Relaxed structures: Pmmn CuTe(001) on R-3m GaGeTe(0001)

10 cells of CuTe(001) on 9 of GaGeTe(0001), with [3-10] along [41-50]; the film is strained by +4.2% and −3.5% in the plane and −0.6% along its normal. The learned potential PET-MAD placed the film on the substrate, for up to three pairs of terminations. DFT then relaxed up to 6 Å on each side of the interface, with the rest of the substrate held and the rest of the film rigid, and the same atoms of each slab alone.

The strained slab of Pmmn CuTe(001) alone (40 Cu and 40 Te atoms), relaxed in r2SCAN+rVV10:
80
Lattice="-2.0269 10.5322 0 -12.1616 0 0 0 0 24" pbc="T T F"
Te -8.446 0.375 6.596
Te -12.297 1.428 6.596
Te -3.987 2.481 6.596
Te -7.838 3.534 6.596
Te -11.689 4.588 6.596
Te -3.379 5.641 6.596
Te -7.23 6.694 6.596
Te -11.081 7.747 6.596
Te -2.771 8.801 6.596
Te -6.622 9.854 6.596
Cu -10.371 0.903 8.242
Cu -2.061 1.956 8.242
Cu -5.912 3.009 8.242
Cu -9.763 4.063 8.242
Cu -1.453 5.116 8.242
Cu -5.304 6.169 8.242
Cu -9.155 7.222 8.242
Cu -13.006 8.276 8.242
Cu -4.696 9.329 8.242
Cu -8.547 10.382 8.242
Cu -4.29 0.903 8.762
Cu -8.142 1.956 8.762
Cu -11.993 3.01 8.762
Cu -3.682 4.063 8.762
Cu -7.534 5.116 8.762
Cu -11.385 6.169 8.762
Cu -3.074 7.222 8.762
Cu -6.926 8.276 8.762
Cu -10.777 9.329 8.762
Cu -2.466 10.382 8.762
Te -2.365 0.375 10.401
Te -6.216 1.428 10.401
Te -10.068 2.481 10.401
Te -1.757 3.534 10.401
Te -5.608 4.587 10.401
Te -9.46 5.641 10.401
Te -13.311 6.694 10.401
Te -5 7.747 10.401
Te -8.851 8.8 10.401
Te -12.703 9.854 10.401
Te -8.445 0.375 13.537
Te -12.296 1.428 13.537
Te -3.986 2.481 13.537
Te -7.837 3.535 13.537
Te -11.688 4.588 13.537
Te -3.377 5.641 13.537
Te -7.229 6.694 13.537
Te -11.08 7.747 13.537
Te -2.769 8.801 13.537
Te -6.62 9.854 13.537
Cu -10.366 0.91 15.184
Cu -2.055 1.963 15.184
Cu -5.907 3.017 15.184
Cu -9.758 4.07 15.184
Cu -1.447 5.123 15.184
Cu -5.298 6.176 15.184
Cu -9.15 7.229 15.184
Cu -13.001 8.283 15.184
Cu -4.69 9.336 15.184
Cu -8.541 10.389 15.184
Cu -4.286 0.905 15.699
Cu -8.137 1.958 15.699
Cu -11.989 3.012 15.699
Cu -3.678 4.065 15.699
Cu -7.529 5.118 15.699
Cu -11.38 6.171 15.699
Cu -3.07 7.225 15.699
Cu -6.921 8.278 15.699
Cu -10.772 9.331 15.699
Cu -2.462 10.384 15.699
Te -2.366 0.372 17.357
Te -6.217 1.425 17.357
Te -10.068 2.479 17.357
Te -1.758 3.532 17.357
Te -5.609 4.585 17.357
Te -9.46 5.638 17.357
Te -13.311 6.692 17.357
Te -5.001 7.745 17.357
Te -8.852 8.798 17.357
Te -12.703 9.851 17.357
